Relaxed surfaces of SmPt2Si2 (P4/nmm)

Miller indices refer to the conventional cell with roughly a = 4.2 Å, c = 9.9 Å. A slab's termination, or an adsorbate's site, needn't be the most stable one. Unless it was free, the lattice is the bulk crystal's, which may come from another functional.

A (100) slab (8 Pt, 8 Si and 4 Sm atoms), relaxed in RPBE:
20
Lattice="4.2718 0 0 0 9.913 0 0 0 21.8678" pbc="T T F"
Si 1.068 4.938 7.607
Pt 3.204 6.195 7.731
Si 3.204 8.74 7.688
Sm 3.204 2.552 7.872
Pt 1.068 9.819 7.962
Si 3.204 4.967 9.82
Sm 1.068 7.36 9.81
Pt 3.204 0.033 9.914
Si 1.068 1.355 9.932
Pt 1.068 3.767 9.878
Si 3.204 8.558 11.935
Si 1.068 4.946 12.047
Pt 3.204 6.146 11.99
Pt 1.068 9.88 11.954
Sm 3.204 2.553 12.058
Pt 3.204 0.094 13.906
Sm 1.068 7.361 13.995
Pt 1.068 3.718 14.137
Si 1.068 1.173 14.18
Si 3.204 4.975 14.261

A (100) slab with C added as an adsorbate (1 C, 16 Pt, 16 Si and 8 Sm atoms), relaxed in RPBE with the first 20 atoms held:
41
Lattice="8.5437 0 0 0 9.913 0 0 0 21.8678" pbc="T T F"
Si 1.068 4.938 6.357
Si 5.34 4.938 6.357
Si 3.204 8.74 6.438
Si 7.476 8.74 6.438
Pt 3.204 6.195 6.481
Pt 7.476 6.195 6.481
Sm 3.204 2.552 6.622
Sm 7.476 2.552 6.622
Pt 1.068 9.819 6.712
Pt 5.34 9.819 6.712
Pt 1.068 3.767 8.628
Pt 5.34 3.767 8.628
Si 3.204 4.967 8.57
Si 7.476 4.967 8.57
Sm 1.068 7.36 8.56
Sm 5.34 7.36 8.56
Pt 3.204 0.033 8.664
Pt 7.476 0.033 8.664
Si 1.068 1.355 8.682
Si 5.34 1.355 8.682
Si 3.204 8.548 10.647
Pt 7.476 6.155 10.691
Si 7.476 8.559 10.668
Pt 1.067 9.879 10.706
Pt 5.34 9.879 10.706
Sm 3.204 2.526 10.815
Sm 7.476 2.544 10.76
Si 1.047 4.939 10.8
Si 5.362 4.939 10.8
Pt 3.204 6.113 10.812
Pt 3.203 0.101 12.621
Pt 7.476 0.12 12.638
Sm 1.029 7.382 12.823
Sm 5.379 7.382 12.823
Si 1.082 1.154 12.936
Si 5.326 1.151 12.938
Pt 5.43 3.649 12.875
Pt 0.978 3.652 12.876
Si 3.204 4.738 13.031
Si 7.475 5.033 12.969
C 3.204 6.538 13.193

A (100) slab with C added as an adsorbate (1 C, 16 Pt, 16 Si and 8 Sm atoms), relaxed in RPBE with the first 20 atoms held:
41
Lattice="8.5437 0 0 0 9.913 0 0 0 21.8678" pbc="T T F"
Si 1.068 4.938 6.357
Si 5.34 4.938 6.357
Si 3.204 8.74 6.438
Si 7.476 8.74 6.438
Pt 3.204 6.195 6.481
Pt 7.476 6.195 6.481
Sm 3.204 2.552 6.622
Sm 7.476 2.552 6.622
Pt 1.068 9.819 6.712
Pt 5.34 9.819 6.712
Pt 1.068 3.767 8.628
Pt 5.34 3.767 8.628
Si 3.204 4.967 8.57
Si 7.476 4.967 8.57
Sm 1.068 7.36 8.56
Sm 5.34 7.36 8.56
Pt 3.204 0.033 8.664
Pt 7.476 0.033 8.664
Si 1.068 1.355 8.682
Si 5.34 1.355 8.682
Pt 5.313 0.005 10.719
Pt 7.518 6.128 10.732
Pt 3.329 6.207 10.675
Si 7.46 8.547 10.688
Si 3.188 8.579 10.693
Pt 1.042 9.866 10.705
Sm 7.446 2.519 10.758
Si 5.392 4.91 10.845
Si 1.133 5.025 10.755
Sm 3.079 2.62 10.972
C 1.707 4.42 12.439
Pt 7.392 0.018 12.676
Pt 3.198 9.907 12.691
Sm 1.097 7.251 12.761
Sm 5.344 7.417 12.797
Pt 5.365 3.595 12.943
Si 5.276 1.163 12.983
Si 3.388 5.045 13.002
Si 7.291 5.066 13.021
Si 1.033 0.85 13.094
Pt 0.313 3.15 13.2

A (100) slab with CH3 added as an adsorbate (1 C, 3 H, 16 Pt, 16 Si and 8 Sm atoms), relaxed in RPBE with the first 20 atoms held:
44
Lattice="8.5437 0 0 0 9.913 0 0 0 21.8678" pbc="T T F"
Si 1.068 4.938 6.357
Si 5.34 4.938 6.357
Si 3.204 8.74 6.438
Si 7.476 8.74 6.438
Pt 3.204 6.195 6.481
Pt 7.476 6.195 6.481
Sm 3.204 2.552 6.622
Sm 7.476 2.552 6.622
Pt 1.068 9.819 6.712
Pt 5.34 9.819 6.712
Pt 1.068 3.767 8.628
Pt 5.34 3.767 8.628
Si 3.204 4.967 8.57
Si 7.476 4.967 8.57
Sm 1.068 7.36 8.56
Sm 5.34 7.36 8.56
Pt 3.204 0.033 8.664
Pt 7.476 0.033 8.664
Si 1.068 1.355 8.682
Si 5.34 1.355 8.682
Pt 7.475 6.151 10.721
Si 3.205 8.534 10.688
Si 7.477 8.568 10.659
Pt 1.076 9.879 10.699
Pt 5.335 9.878 10.699
Sm 3.204 2.545 10.839
Sm 7.476 2.527 10.782
Si 1.047 4.934 10.79
Si 5.36 4.934 10.788
Pt 3.204 6.102 10.846
Pt 3.205 0.084 12.651
Pt 7.477 0.078 12.653
Sm 1.007 7.406 12.696
Sm 5.402 7.403 12.698
Si 1.069 1.165 12.925
Si 5.342 1.163 12.925
Pt 1.04 3.7 12.879
Pt 5.376 3.698 12.875
Si 3.209 4.875 13.042
Si 7.48 4.991 12.996
C 3.214 5.973 14.697
H 2.336 6.622 14.901
H 4.109 6.596 14.908
H 3.201 5.225 15.503

A (100) slab with CH3 added as an adsorbate (1 C, 3 H, 16 Pt, 16 Si and 8 Sm atoms), relaxed in RPBE with the first 20 atoms held:
44
Lattice="8.5437 0 0 0 9.913 0 0 0 21.8678" pbc="T T F"
Si 1.068 4.938 6.357
Si 5.34 4.938 6.357
Si 3.204 8.74 6.438
Si 7.476 8.74 6.438
Pt 3.204 6.195 6.481
Pt 7.476 6.195 6.481
Sm 3.204 2.552 6.622
Sm 7.476 2.552 6.622
Pt 1.068 9.819 6.712
Pt 5.34 9.819 6.712
Pt 1.068 3.767 8.628
Pt 5.34 3.767 8.628
Si 3.204 4.967 8.57
Si 7.476 4.967 8.57
Sm 1.068 7.36 8.56
Sm 5.34 7.36 8.56
Pt 3.204 0.033 8.664
Pt 7.476 0.033 8.664
Si 1.068 1.355 8.682
Si 5.34 1.355 8.682
Pt 3.204 6.145 10.727
Si 7.476 8.537 10.692
Si 3.204 8.562 10.66
Pt 1.063 9.88 10.699
Pt 5.345 9.88 10.699
Sm 3.204 2.532 10.793
Sm 7.476 2.548 10.835
Si 1.085 4.937 10.791
Si 5.323 4.937 10.791
Pt 7.476 6.107 10.83
Pt 3.204 0.072 12.652
Pt 7.476 0.087 12.656
Sm 1.125 7.409 12.704
Sm 5.283 7.409 12.704
Si 1.072 1.167 12.924
Si 5.336 1.167 12.924
Pt 1.084 3.709 12.882
Pt 5.324 3.709 12.882
Si 7.476 4.913 13.047
Si 3.204 4.982 12.994
H 7.476 7.264 14.478
C 7.476 6.156 14.628
H 6.602 5.928 15.259
H 8.35 5.928 15.259
